Relaxed structures from a DFT study of these cases:
- the reaction O-H* + SiMe3(NMe2) → O-SiMe3* + HNMe2 (SiMe3(NMe2) = (dimethylamino)trimethylsilane) on amorphous SiO2 with 4.1 OH per nm²
- (dimethylamino)trimethylsilane adsorbed on amorphous SiO2 with 4.1 OH per nm²

They can include metastable forms and reference structures, such as a clean host or a free molecule. Learned potentials proposed many of the starting structures, and made any amorphous part.

A slab (C5H27NO60Si30), relaxed in r2SCAN+rVV10 with the first 34 atoms held:
123
Lattice="12.0481 0 0 -0.1842 12.0409 0 0 0 30" pbc="T T F"
H 6.495 8.504 6
H 1.397 2.37 6.221
H 5.891 4.253 6.189
H 11.44 11.547 6.236
O 0.269 11.59 6.618
O 0.771 2.226 6.933
O 8.161 3.645 7.092
H 10.634 4.226 7.212
Si 6.606 3.958 7.436
Si 6.571 8.685 7.449
Si 0.771 0.764 7.654
O 7.192 10.182 7.744
H 2.94 4.14 7.884
Si 9.444 3.98 8.027
O 5.941 2.668 8.148
O 7.549 7.546 8.092
O 5.076 8.57 8.086
O 2.237 0.405 8.21
O 6.488 5.182 8.481
O 9.145 0.083 8.704
O 11.695 0.874 8.784
O 9.067 5.368 8.81
O 3.884 10.753 8.875
O 9.703 2.679 8.951
Si 7.654 6.183 8.968
Si 7.948 10.878 9
Si 3.326 0.06 9.346
Si 10.2 1.178 9.301
Si 4.285 9.267 9.312
O 8.806 9.659 9.647
O 2.968 8.441 9.835
O 6.863 11.426 10.101
O 5.329 9.28 10.562
O 2.308 11.819 10.685
Si 3.02 4.298 9.327
O 3.04 5.895 9.443
O 4.472 1.162 9.661
Si 5.366 2.512 9.668
O 4.382 3.74 9.992
O 1.803 3.612 10.152
O 7.322 6.422 10.535
Si 2.859 7.015 10.56
O 6.531 2.618 10.804
O 10.347 1.096 10.903
O 1.406 6.772 11.24
Si 9.192 9.474 11.216
O 11.727 3.273 11.548
O 10.672 10.016 11.499
O 4.134 7.026 11.576
Si 1.293 3.32 11.664
O 9.002 7.961 11.717
Si 7.102 11.489 11.707
O 9.036 3.179 11.783
Si 10.447 2.363 11.918
Si 4.965 8.396 11.91
O 7.961 0.86 12.044
Si 7.603 2.433 12.011
Si 7.662 7.075 11.969
Si 2.007 0.289 12.136
O 8.168 10.355 12.105
O 1.955 1.925 12.207
O 0.328 11.806 12.38
O 6.407 7.983 12.499
O 1.68 4.581 12.644
Si 1.161 6.134 12.714
O 5.859 11.322 12.729
O 3.972 9.257 12.846
Si 11.409 10.599 12.812
O 7.957 6.026 13.155
O 11.701 6.182 13.303
O 2.761 11.626 13.264
O 10.719 1.832 13.411
O 0.215 9.344 13.364
O 7.1 2.763 13.513
O 1.956 7.197 13.671
Si 3.367 10.276 13.947
O 10.351 11.25 13.878
Si 1.159 8.464 14.348
Si 5.945 11.276 14.381
Si 10.272 0.717 14.492
H 8.004 10.397 14.527
Si 8.295 6.372 14.72
O 8.723 0.984 14.831
H 3.17 5.304 14.785
Si 11.23 6.568 14.84
O 9.728 7.145 14.754
O 6.199 0.733 14.948
Si 7.345 1.87 14.876
O 2.277 9.501 14.872
O 7.115 10.259 14.874
O 4.56 10.679 14.939
H 1.302 2.434 15.009
H 2.94 1.77 15.067
H 4.52 4.207 15.065
H 7.011 8.172 15.181
O 7.138 7.243 15.418
O 0.164 7.756 15.413
C 3.746 4.802 15.561
O 8.487 4.989 15.56
C 2.129 2.175 15.676
H 0.012 0.922 15.806
H 9.413 4.837 15.833
O 11.255 5.271 15.79
O 11.101 0.9 15.868
H 7.57 3.687 16.084
H 4.263 5.566 16.146
O 7.194 2.787 16.175
H 0.087 4.944 16.231
H 1.826 1.383 16.368
Si 2.736 3.666 16.631
N 1.286 4.53 17.224
H 2.184 6.439 17.17
H 4.693 2.626 17.679
H 0.187 2.777 17.665
C 1.588 5.828 17.847
C 3.781 3.091 18.065
C 0.458 3.722 18.136
H 0.657 6.363 18.051
H 11.581 4.259 18.36
H 3.272 2.356 18.693
H 4.092 3.924 18.7
H 2.131 5.714 18.793
H 0.97 3.516 19.084

A slab (C5H27NO60Si30), relaxed in r2SCAN+rVV10 with the first 34 atoms held:
123
Lattice="12.0481 0 0 -0.1842 12.0409 0 0 0 30" pbc="T T F"
H 6.495 8.504 6
H 1.397 2.37 6.221
H 5.891 4.253 6.189
H 11.44 11.547 6.236
O 0.269 11.59 6.618
O 0.771 2.226 6.933
O 8.161 3.645 7.092
H 10.634 4.226 7.212
Si 6.606 3.958 7.436
Si 6.571 8.685 7.449
Si 0.771 0.764 7.654
O 7.192 10.182 7.744
H 2.94 4.14 7.884
Si 9.444 3.98 8.027
O 5.941 2.668 8.148
O 7.549 7.546 8.092
O 5.076 8.57 8.086
O 2.237 0.405 8.21
O 6.488 5.182 8.481
O 9.145 0.083 8.704
O 11.695 0.874 8.784
O 9.067 5.368 8.81
O 3.884 10.753 8.875
O 9.703 2.679 8.951
Si 7.654 6.183 8.968
Si 7.948 10.878 9
Si 3.326 0.06 9.346
Si 10.2 1.178 9.301
Si 4.285 9.267 9.312
O 8.806 9.659 9.647
O 2.968 8.441 9.835
O 6.863 11.426 10.101
O 5.329 9.28 10.562
O 2.308 11.819 10.685
Si 3.017 4.298 9.327
O 3.041 5.895 9.443
O 4.474 1.16 9.66
Si 5.364 2.513 9.667
O 4.377 3.738 9.993
O 1.795 3.616 10.148
O 7.323 6.422 10.536
Si 2.858 7.015 10.56
O 6.536 2.624 10.795
O 10.346 1.098 10.904
O 1.406 6.768 11.241
Si 9.193 9.476 11.217
O 10.675 10.011 11.501
O 11.729 3.272 11.562
O 4.134 7.027 11.576
Si 1.298 3.318 11.663
O 9 7.963 11.718
Si 7.101 11.492 11.705
O 9.041 3.178 11.791
Si 10.451 2.359 11.926
Si 4.963 8.398 11.911
O 7.956 0.864 12.044
Si 7.602 2.438 12.005
Si 7.66 7.077 11.968
Si 2.008 0.287 12.138
O 8.171 10.361 12.106
O 1.96 1.921 12.194
O 0.33 11.798 12.376
O 6.406 7.985 12.499
O 1.695 4.578 12.64
Si 1.169 6.128 12.716
O 5.857 11.326 12.726
O 3.974 9.258 12.849
Si 11.416 10.591 12.813
O 7.956 6.033 13.158
O 11.713 6.162 13.317
O 2.763 11.625 13.263
O 10.72 1.82 13.419
O 0.213 9.333 13.37
O 7.082 2.775 13.501
O 1.961 7.198 13.667
O 10.353 11.238 13.877
Si 3.366 10.277 13.951
Si 1.164 8.459 14.353
Si 5.942 11.282 14.378
Si 10.262 0.695 14.484
H 7.993 10.38 14.47
Si 8.299 6.391 14.72
O 9.739 7.149 14.749
O 8.713 1.003 14.811
H 1.343 2.745 14.809
Si 11.236 6.559 14.849
O 6.192 0.741 14.943
Si 7.331 1.881 14.86
H 2.959 2.043 14.898
O 2.281 9.496 14.875
O 7.122 10.274 14.869
O 4.562 10.682 14.941
H 3.127 5.634 15.06
H 4.481 4.517 15.186
H 7.013 8.196 15.172
O 7.151 7.271 15.418
O 0.178 7.741 15.42
C 2.113 2.391 15.496
O 8.483 5.011 15.57
O 11.136 0.774 15.846
H 9.411 4.871 15.845
C 3.7 5.026 15.76
O 11.239 5.268 15.81
H 1.712 1.526 16.027
H 7.571 3.703 16.06
O 7.212 2.796 16.164
H 0.061 4.949 16.291
H 10.824 1.389 16.512
H 4.205 5.7 16.455
Si 2.687 3.741 16.641
N 1.208 4.523 17.296
H 1.992 6.479 17.366
H 4.633 2.635 17.642
H 0.317 2.647 17.654
C 3.69 3.02 18.04
C 1.44 5.79 18.003
C 0.418 3.618 18.144
H 11.468 4.036 18.307
H 0.482 6.255 18.25
H 3.18 2.194 18.54
H 3.943 3.772 18.793
H 2 5.644 18.936
H 0.885 3.459 19.123

A slab (C5H27NO60Si30), relaxed in r2SCAN+rVV10 with the first 34 atoms held:
123
Lattice="12.0481 0 0 -0.1842 12.0409 0 0 0 30" pbc="T T F"
H 6.495 8.504 6
H 1.397 2.37 6.221
H 5.891 4.253 6.189
H 11.44 11.547 6.236
O 0.269 11.59 6.618
O 0.771 2.226 6.933
O 8.161 3.645 7.092
H 10.634 4.226 7.212
Si 6.606 3.958 7.436
Si 6.571 8.685 7.449
Si 0.771 0.764 7.654
O 7.192 10.182 7.744
H 2.94 4.14 7.884
Si 9.444 3.98 8.027
O 5.941 2.668 8.148
O 7.549 7.546 8.092
O 5.076 8.57 8.086
O 2.237 0.405 8.21
O 6.488 5.182 8.481
O 9.145 0.083 8.704
O 11.695 0.874 8.784
O 9.067 5.368 8.81
O 3.884 10.753 8.875
O 9.703 2.679 8.951
Si 7.654 6.183 8.968
Si 7.948 10.878 9
Si 3.326 0.06 9.346
Si 10.2 1.178 9.301
Si 4.285 9.267 9.312
O 8.806 9.659 9.647
O 2.968 8.441 9.835
O 6.863 11.426 10.101
O 5.329 9.28 10.562
O 2.308 11.819 10.685
Si 3.014 4.298 9.33
O 3.007 5.894 9.459
O 4.471 1.166 9.661
Si 5.367 2.517 9.672
O 4.383 3.749 9.988
O 1.805 3.6 10.158
O 7.323 6.416 10.537
Si 2.849 7.021 10.574
O 6.524 2.627 10.82
O 10.353 1.095 10.901
Si 9.199 9.471 11.213
O 1.409 6.784 11.289
O 11.726 3.278 11.548
O 10.687 9.992 11.488
O 4.136 7.028 11.575
Si 1.292 3.314 11.669
O 9.002 7.958 11.712
Si 7.113 11.492 11.704
O 9.043 3.182 11.78
Si 10.451 2.361 11.916
Si 4.965 8.398 11.909
O 7.975 0.863 12.021
Si 7.611 2.433 12.015
Si 7.658 7.08 11.966
Si 2.012 0.286 12.138
O 8.184 10.361 12.104
O 1.954 1.921 12.215
O 0.332 11.796 12.358
O 6.411 7.997 12.489
O 1.679 4.571 12.655
O 5.876 11.335 12.735
Si 1.177 6.125 12.76
Si 11.443 10.571 12.791
O 3.976 9.255 12.851
O 7.941 6.052 13.174
O 0.273 9.32 13.317
O 2.766 11.619 13.259
O 10.732 1.819 13.403
O 11.717 6.159 13.372
O 7.148 2.736 13.537
H 4.104 4.479 13.715
O 1.974 7.178 13.724
O 10.393 11.198 13.879
Si 3.381 10.281 13.952
H 5.698 4.738 14.408
H 4.519 6.059 14.379
Si 1.186 8.47 14.354
Si 5.97 11.277 14.386
Si 10.326 0.678 14.464
C 4.64 4.982 14.523
H 8.024 10.4 14.498
H 3.067 2.392 14.618
Si 8.238 6.479 14.729
O 9.696 7.22 14.735
O 8.762 0.883 14.788
Si 7.423 1.831 14.887
Si 11.19 6.649 14.853
O 2.295 9.508 14.886
O 7.141 10.244 14.855
O 4.583 10.681 14.936
O 6.258 0.716 14.986
H 7.031 8.354 15.133
H 3.687 0.956 15.43
O 7.106 7.416 15.367
O 0.144 7.816 15.414
H 1.679 4.484 15.486
C 3.239 1.938 15.597
O 8.366 5.136 15.641
O 11.279 0.933 15.746
O 11.103 5.401 15.894
H 7.633 3.691 16.05
H 9.272 4.978 15.959
H 2.254 1.78 16.072
O 7.45 2.741 16.195
Si 4.024 4.469 16.21
H 11.931 5.007 16.2
C 2.2 4.959 16.326
H 2.052 6.039 16.274
N 4.129 2.757 16.394
H 11.223 0.342 16.498
H 1.772 4.588 17.264
H 4.978 1.145 17.421
H 5.002 6.401 17.368
C 4.998 5.323 17.547
C 4.506 2.112 17.633
H 6.04 4.996 17.553
H 5.23 2.717 18.177
H 3.644 1.921 18.294
H 4.582 5.145 18.541

A slab (C5H27NO60Si30), relaxed in r2SCAN+rVV10 with the first 34 atoms held:
123
Lattice="12.0481 0 0 -0.1842 12.0409 0 0 0 30" pbc="T T F"
H 6.495 8.504 6
H 1.397 2.37 6.221
H 5.891 4.253 6.189
H 11.44 11.547 6.236
O 0.269 11.59 6.618
O 0.771 2.226 6.933
O 8.161 3.645 7.092
H 10.634 4.226 7.212
Si 6.606 3.958 7.436
Si 6.571 8.685 7.449
Si 0.771 0.764 7.654
O 7.192 10.182 7.744
H 2.94 4.14 7.884
Si 9.444 3.98 8.027
O 5.941 2.668 8.148
O 7.549 7.546 8.092
O 5.076 8.57 8.086
O 2.237 0.405 8.21
O 6.488 5.182 8.481
O 9.145 0.083 8.704
O 11.695 0.874 8.784
O 9.067 5.368 8.81
O 3.884 10.753 8.875
O 9.703 2.679 8.951
Si 7.654 6.183 8.968
Si 7.948 10.878 9
Si 3.326 0.06 9.346
Si 10.2 1.178 9.301
Si 4.285 9.267 9.312
O 8.806 9.659 9.647
O 2.968 8.441 9.835
O 6.863 11.426 10.101
O 5.329 9.28 10.562
O 2.308 11.819 10.685
Si 3.016 4.298 9.326
O 3.041 5.895 9.444
O 4.475 1.16 9.66
Si 5.364 2.513 9.667
O 4.377 3.738 9.993
O 1.794 3.615 10.147
O 7.322 6.422 10.536
Si 2.858 7.015 10.56
O 6.534 2.625 10.797
O 10.346 1.097 10.904
O 1.405 6.77 11.241
Si 9.193 9.476 11.217
O 10.675 10.01 11.501
O 11.729 3.271 11.562
O 4.133 7.027 11.577
Si 1.297 3.318 11.662
O 8.999 7.964 11.719
Si 7.102 11.493 11.705
O 9.041 3.178 11.792
Si 10.451 2.358 11.927
Si 4.963 8.398 11.911
O 7.956 0.865 12.044
Si 7.602 2.439 12.005
Si 7.659 7.077 11.968
Si 2.008 0.287 12.137
O 8.171 10.362 12.106
O 1.96 1.921 12.194
O 0.329 11.799 12.373
O 6.406 7.986 12.499
O 1.695 4.578 12.64
Si 1.168 6.128 12.716
O 5.858 11.326 12.726
O 3.973 9.259 12.848
Si 11.418 10.591 12.812
O 7.954 6.032 13.158
O 11.712 6.163 13.316
O 2.761 11.625 13.264
O 10.72 1.819 13.419
O 0.218 9.333 13.366
O 7.085 2.775 13.502
O 1.961 7.195 13.668
O 10.357 11.237 13.879
Si 3.366 10.277 13.951
Si 1.165 8.459 14.351
Si 5.941 11.282 14.378
Si 10.263 0.694 14.485
H 7.99 10.376 14.464
Si 8.299 6.39 14.72
O 9.738 7.151 14.747
O 8.713 0.997 14.809
H 1.358 2.758 14.804
Si 11.235 6.561 14.847
O 6.191 0.741 14.944
Si 7.333 1.878 14.86
H 2.969 2.043 14.917
O 2.282 9.494 14.876
O 7.12 10.274 14.868
O 4.561 10.681 14.94
H 3.152 5.625 15.037
H 4.509 4.52 15.215
H 7.012 8.193 15.173
O 7.15 7.269 15.42
O 0.176 7.744 15.418
C 2.119 2.402 15.503
O 8.486 5.01 15.57
O 11.133 0.781 15.849
H 9.414 4.873 15.845
C 3.712 5.034 15.761
O 11.24 5.272 15.809
H 1.704 1.545 16.036
H 7.575 3.699 16.063
O 7.219 2.791 16.167
H 0.067 4.957 16.293
H 10.791 1.366 16.528
H 4.199 5.725 16.454
Si 2.69 3.756 16.643
N 1.211 4.543 17.292
H 1.998 6.499 17.347
H 4.625 2.64 17.655
H 0.311 2.675 17.66
C 3.687 3.041 18.05
C 1.447 5.815 17.991
C 0.424 3.644 18.148
H 0.489 6.283 18.236
H 11.478 4.069 18.32
H 3.168 2.226 18.56
H 3.948 3.798 18.794
H 2.008 5.675 18.923
H 0.9 3.484 19.123

A slab (C5H27NO60Si30), relaxed in r2SCAN+rVV10 with the first 34 atoms held:
123
Lattice="12.0481 0 0 -0.1842 12.0409 0 0 0 30" pbc="T T F"
H 6.495 8.504 6
H 1.397 2.37 6.221
H 5.891 4.253 6.189
H 11.44 11.547 6.236
O 0.269 11.59 6.618
O 0.771 2.226 6.933
O 8.161 3.645 7.092
H 10.634 4.226 7.212
Si 6.606 3.958 7.436
Si 6.571 8.685 7.449
Si 0.771 0.764 7.654
O 7.192 10.182 7.744
H 2.94 4.14 7.884
Si 9.444 3.98 8.027
O 5.941 2.668 8.148
O 7.549 7.546 8.092
O 5.076 8.57 8.086
O 2.237 0.405 8.21
O 6.488 5.182 8.481
O 9.145 0.083 8.704
O 11.695 0.874 8.784
O 9.067 5.368 8.81
O 3.884 10.753 8.875
O 9.703 2.679 8.951
Si 7.654 6.183 8.968
Si 7.948 10.878 9
Si 3.326 0.06 9.346
Si 10.2 1.178 9.301
Si 4.285 9.267 9.312
O 8.806 9.659 9.647
O 2.968 8.441 9.835
O 6.863 11.426 10.101
O 5.329 9.28 10.562
O 2.308 11.819 10.685
Si 3.013 4.295 9.33
O 3.009 5.891 9.461
O 4.471 1.165 9.661
Si 5.365 2.516 9.669
O 4.383 3.747 9.989
O 1.804 3.588 10.149
O 7.319 6.417 10.537
Si 2.85 7.02 10.574
O 6.532 2.624 10.804
O 10.354 1.095 10.902
Si 9.199 9.471 11.214
O 1.415 6.781 11.293
O 10.687 9.989 11.498
O 11.731 3.277 11.557
O 4.138 7.03 11.573
Si 1.299 3.311 11.666
O 8.998 7.958 11.713
Si 7.11 11.491 11.704
O 9.047 3.18 11.776
Si 10.456 2.36 11.919
Si 4.96 8.403 11.911
O 7.967 0.863 12.037
Si 7.613 2.437 12.002
Si 7.652 7.083 11.965
Si 2.015 0.281 12.142
O 8.183 10.362 12.102
O 1.948 1.913 12.212
O 0.344 11.773 12.38
O 6.406 7.999 12.492
O 1.711 4.565 12.639
O 5.87 11.327 12.73
Si 1.206 6.114 12.766
Si 11.429 10.567 12.811
O 3.971 9.26 12.851
O 7.932 6.053 13.175
O 2.783 11.636 13.267
O 10.725 1.817 13.408
O 11.745 6.126 13.377
O 0.223 9.305 13.37
O 7.128 2.767 13.51
H 4.32 4.903 13.497
O 1.985 7.191 13.715
O 10.365 11.218 13.87
Si 3.38 10.287 13.956
H 3.163 2.978 14.313
Si 1.184 8.461 14.37
Si 5.962 11.287 14.381
Si 10.302 0.681 14.476
C 4.613 5.174 14.518
H 8.038 10.449 14.524
H 4.681 6.26 14.571
H 5.619 4.756 14.683
Si 8.26 6.486 14.72
O 9.732 7.188 14.716
O 8.753 0.971 14.821
Si 7.383 1.869 14.865
Si 11.221 6.609 14.855
O 2.285 9.518 14.881
O 7.15 10.281 14.864
O 4.585 10.678 14.94
O 6.233 0.74 14.952
H 7.087 8.395 15.126
C 3.468 3.23 15.332
O 7.16 7.456 15.364
O 0.179 7.759 15.441
N 3.631 4.671 15.465
H 4.392 2.675 15.553
O 8.363 5.145 15.642
O 11.228 0.751 15.8
O 11.128 5.348 15.885
H 2.694 2.862 16.01
H 7.556 3.73 16.035
H 9.258 5.001 15.995
O 7.305 2.793 16.166
H 3.542 7.675 16.328
H 11.898 5.143 16.429
H 11.022 1.412 16.462
H 5.17 7.216 16.828
Si 3.6 5.308 17.085
C 4.11 7.098 17.06
H 1.26 6.035 17.311
H 1.366 4.241 17.393
C 1.826 5.185 17.704
H 5.734 4.327 17.885
H 3.931 7.549 18.04
C 4.702 4.333 18.24
H 4.385 3.291 18.319
H 1.763 5.232 18.793
H 4.695 4.76 19.247

A slab (C5H27NO60Si30), relaxed in r2SCAN+rVV10 with the first 34 atoms held:
123
Lattice="12.0481 0 0 -0.1842 12.0409 0 0 0 30" pbc="T T F"
H 6.495 8.504 6
H 1.397 2.37 6.221
H 5.891 4.253 6.189
H 11.44 11.547 6.236
O 0.269 11.59 6.618
O 0.771 2.226 6.933
O 8.161 3.645 7.092
H 10.634 4.226 7.212
Si 6.606 3.958 7.436
Si 6.571 8.685 7.449
Si 0.771 0.764 7.654
O 7.192 10.182 7.744
H 2.94 4.14 7.884
Si 9.444 3.98 8.027
O 5.941 2.668 8.148
O 7.549 7.546 8.092
O 5.076 8.57 8.086
O 2.237 0.405 8.21
O 6.488 5.182 8.481
O 9.145 0.083 8.704
O 11.695 0.874 8.784
O 9.067 5.368 8.81
O 3.884 10.753 8.875
O 9.703 2.679 8.951
Si 7.654 6.183 8.968
Si 7.948 10.878 9
Si 3.326 0.06 9.346
Si 10.2 1.178 9.301
Si 4.285 9.267 9.312
O 8.806 9.659 9.647
O 2.968 8.441 9.835
O 6.863 11.426 10.101
O 5.329 9.28 10.562
O 2.308 11.819 10.685
Si 3.011 4.297 9.331
O 3.005 5.893 9.462
O 4.471 1.165 9.662
Si 5.366 2.517 9.671
O 4.38 3.748 9.988
O 1.802 3.6 10.16
O 7.323 6.415 10.537
Si 2.849 7.021 10.576
O 6.524 2.63 10.817
O 10.35 1.092 10.901
Si 9.201 9.471 11.213
O 1.409 6.786 11.292
O 10.692 9.988 11.482
O 11.726 3.269 11.559
O 4.136 7.029 11.575
Si 1.292 3.312 11.672
O 9.003 7.958 11.712
Si 7.114 11.491 11.705
O 9.045 3.179 11.785
Si 10.45 2.352 11.923
Si 4.965 8.399 11.909
O 7.969 0.864 12.026
Si 7.61 2.435 12.013
Si 7.657 7.081 11.965
Si 2.015 0.287 12.138
O 8.189 10.364 12.102
O 1.958 1.921 12.218
O 0.336 11.796 12.356
O 6.411 7.999 12.487
O 1.676 4.571 12.658
O 5.878 11.331 12.737
Si 1.176 6.126 12.762
Si 11.449 10.567 12.784
O 3.978 9.255 12.854
O 7.937 6.054 13.176
O 0.281 9.317 13.309
O 2.771 11.619 13.257
O 10.724 1.805 13.41
O 11.714 6.16 13.372
O 7.14 2.746 13.532
H 4.087 4.49 13.737
O 1.973 7.174 13.729
O 10.399 11.193 13.868
Si 3.382 10.282 13.953
H 5.69 4.737 14.415
H 4.519 6.064 14.405
Si 1.188 8.473 14.355
Si 5.968 11.282 14.388
Si 10.317 0.653 14.471
C 4.635 4.986 14.543
H 3.004 2.423 14.644
H 8.036 10.434 14.571
Si 8.232 6.493 14.728
O 9.694 7.224 14.733
O 8.757 0.897 14.793
Si 7.416 1.84 14.88
Si 11.189 6.657 14.851
O 2.298 9.507 14.886
O 7.137 10.254 14.871
O 4.582 10.686 14.938
O 6.251 0.726 14.98
H 7.036 8.377 15.133
H 3.652 0.972 15.405
O 7.103 7.435 15.36
O 0.143 7.82 15.413
H 1.676 4.501 15.528
C 3.205 1.947 15.607
O 8.356 5.154 15.648
O 11.24 0.739 15.794
O 11.116 5.408 15.898
H 7.621 3.707 16.037
H 9.255 5.01 15.987
H 2.235 1.77 16.105
O 7.457 2.753 16.188
Si 4.027 4.467 16.23
H 11.96 5.089 16.246
H 2.074 6.06 16.296
N 4.11 2.752 16.402
C 2.209 4.979 16.359
H 11.032 1.4 16.457
H 1.789 4.623 17.306
H 4.992 1.13 17.385
H 5.029 6.379 17.398
C 4.511 2.086 17.622
H 6.058 4.965 17.561
C 5.018 5.3 17.567
H 5.233 2.688 18.171
H 3.659 1.87 18.287
H 4.609 5.116 18.563

A slab (C3H20O60Si30), relaxed in r2SCAN+rVV10 with the first 34 atoms held:
113
Lattice="12.0481 0 0 -0.1842 12.0409 0 0 0 30" pbc="T T F"
H 6.495 8.504 6
H 1.397 2.37 6.221
H 5.891 4.253 6.189
H 11.44 11.547 6.236
O 0.269 11.59 6.618
O 0.771 2.226 6.933
O 8.161 3.645 7.092
H 10.634 4.226 7.212
Si 6.606 3.958 7.436
Si 6.571 8.685 7.449
Si 0.771 0.764 7.654
O 7.192 10.182 7.744
H 2.94 4.14 7.884
Si 9.444 3.98 8.027
O 5.941 2.668 8.148
O 7.549 7.546 8.092
O 5.076 8.57 8.086
O 2.237 0.405 8.21
O 6.488 5.182 8.481
O 9.145 0.083 8.704
O 11.695 0.874 8.784
O 9.067 5.368 8.81
O 3.884 10.753 8.875
O 9.703 2.679 8.951
Si 7.654 6.183 8.968
Si 7.948 10.878 9
Si 3.326 0.06 9.346
Si 10.2 1.178 9.301
Si 4.285 9.267 9.312
O 8.806 9.659 9.647
O 2.968 8.441 9.835
O 6.863 11.426 10.101
O 5.329 9.28 10.562
O 2.308 11.819 10.685
Si 3.011 4.295 9.333
O 3.005 5.891 9.469
O 4.472 1.165 9.662
Si 5.367 2.516 9.671
O 4.382 3.747 9.988
O 1.804 3.597 10.164
O 7.315 6.422 10.534
Si 2.851 7.023 10.58
O 6.53 2.628 10.814
O 10.351 1.089 10.901
Si 9.204 9.469 11.209
O 1.415 6.794 11.302
O 10.7 9.977 11.465
O 11.732 3.264 11.571
O 4.137 7.032 11.582
Si 1.299 3.311 11.68
O 9.001 7.957 11.711
Si 7.115 11.487 11.705
O 9.052 3.173 11.789
Si 10.456 2.344 11.929
Si 4.962 8.406 11.913
O 7.967 0.861 12.032
Si 7.614 2.433 12.012
Si 7.652 7.086 11.96
Si 2.015 0.287 12.14
O 8.194 10.363 12.1
O 1.962 1.919 12.223
O 0.335 11.793 12.352
O 6.41 8.005 12.492
O 1.686 4.571 12.659
O 5.878 11.321 12.736
Si 1.178 6.12 12.764
O 3.968 9.263 12.85
Si 11.452 10.558 12.77
O 7.929 6.048 13.162
O 0.292 9.312 13.292
O 2.766 11.629 13.269
O 10.724 1.789 13.415
O 11.708 6.157 13.356
O 7.142 2.75 13.529
O 1.966 7.159 13.75
O 10.381 11.172 13.839
Si 3.376 10.286 13.957
Si 1.186 8.471 14.353
Si 5.963 11.276 14.388
Si 10.312 0.627 14.463
H 8.021 10.401 14.543
Si 8.245 6.465 14.713
O 9.696 7.215 14.715
O 8.759 0.9 14.8
Si 11.195 6.65 14.835
Si 7.413 1.835 14.872
O 2.293 9.507 14.888
O 7.129 10.247 14.874
O 4.576 10.685 14.941
O 6.243 0.727 14.966
H 7.013 8.312 15.155
O 7.112 7.374 15.384
O 0.122 7.837 15.404
O 8.405 5.11 15.609
O 11.238 0.66 15.784
H 9.333 4.93 15.831
O 11.217 5.402 15.867
H 7.606 3.693 16.047
O 7.404 2.746 16.184
H 11.084 1.34 16.445
H 2.126 5.098 16.595
H 0.194 2.775 17.09
H 1.763 6.664 17.329
Si 11.842 5.166 17.409
C 1.6 5.589 17.418
H 10.539 3.072 17.566
C 11.582 3.353 17.742
H 2.067 5.256 18.348
H 10.961 7.285 18.308
H 9.788 5.982 18.515
C 10.851 6.229 18.564
H 11.824 3.094 18.774
H 11.176 6.104 19.6

A slab (C3H20O60Si30), relaxed in r2SCAN+rVV10 with the first 34 atoms held:
113
Lattice="12.0481 0 0 -0.1842 12.0409 0 0 0 30" pbc="T T F"
H 6.495 8.504 6
H 1.397 2.37 6.221
H 5.891 4.253 6.189
H 11.44 11.547 6.236
O 0.269 11.59 6.618
O 0.771 2.226 6.933
O 8.161 3.645 7.092
H 10.634 4.226 7.212
Si 6.606 3.958 7.436
Si 6.571 8.685 7.449
Si 0.771 0.764 7.654
O 7.192 10.182 7.744
H 2.94 4.14 7.884
Si 9.444 3.98 8.027
O 5.941 2.668 8.148
O 7.549 7.546 8.092
O 5.076 8.57 8.086
O 2.237 0.405 8.21
O 6.488 5.182 8.481
O 9.145 0.083 8.704
O 11.695 0.874 8.784
O 9.067 5.368 8.81
O 3.884 10.753 8.875
O 9.703 2.679 8.951
Si 7.654 6.183 8.968
Si 7.948 10.878 9
Si 3.326 0.06 9.346
Si 10.2 1.178 9.301
Si 4.285 9.267 9.312
O 8.806 9.659 9.647
O 2.968 8.441 9.835
O 6.863 11.426 10.101
O 5.329 9.28 10.562
O 2.308 11.819 10.685
Si 3.01 4.29 9.332
O 2.997 5.886 9.471
O 4.472 1.164 9.661
Si 5.367 2.515 9.671
O 4.383 3.746 9.988
O 1.803 3.579 10.153
O 7.316 6.418 10.535
Si 2.847 7.022 10.577
O 6.532 2.625 10.811
O 10.351 1.089 10.902
Si 9.201 9.467 11.211
O 1.406 6.804 11.292
O 10.696 9.974 11.477
O 11.732 3.263 11.571
O 4.134 7.03 11.578
Si 1.3 3.305 11.671
O 8.999 7.955 11.711
Si 7.112 11.487 11.705
O 9.051 3.171 11.788
Si 10.456 2.345 11.929
Si 4.96 8.403 11.911
O 7.965 0.86 12.037
Si 7.612 2.433 12.012
Si 7.651 7.083 11.962
Si 2.013 0.28 12.142
O 8.19 10.362 12.1
O 1.955 1.914 12.225
O 0.335 11.78 12.362
O 6.407 8.002 12.489
O 1.696 4.577 12.632
O 5.872 11.319 12.73
Si 1.176 6.122 12.751
Si 11.443 10.553 12.786
O 3.967 9.257 12.85
O 7.929 6.049 13.167
O 0.264 9.303 13.328
O 2.765 11.622 13.271
O 10.726 1.793 13.417
O 11.712 6.145 13.353
O 7.136 2.757 13.525
O 1.969 7.156 13.738
O 10.366 11.182 13.846
Si 3.373 10.278 13.959
Si 1.182 8.454 14.365
Si 5.958 11.279 14.382
Si 10.305 0.636 14.47
H 8.022 10.411 14.525
Si 8.239 6.476 14.718
O 9.701 7.205 14.724
O 8.758 0.929 14.818
Si 11.194 6.621 14.841
Si 7.4 1.848 14.873
O 2.291 9.495 14.888
O 7.133 10.26 14.867
O 4.576 10.68 14.939
O 6.238 0.731 14.957
H 0.684 2.834 15.042
H 7.024 8.346 15.135
H 1.953 4.037 15.296
O 7.111 7.408 15.366
O 0.142 7.785 15.419
O 8.369 5.128 15.627
O 11.242 0.67 15.785
C 1.218 3.407 15.803
O 11.161 5.358 15.845
H 9.283 4.977 15.917
H 7.571 3.708 16.048
O 7.364 2.761 16.181
H 1.774 2.695 16.419
H 11.084 1.342 16.451
Si 0.073 4.424 16.849
H 10.111 2.957 17.151
H 1.721 6.168 17.43
C 10.892 3.381 17.792
C 1.013 5.549 17.986
H 11.381 2.565 18.333
H 10.37 3.984 18.539
H 0.343 6.218 18.531
H 1.584 4.974 18.718
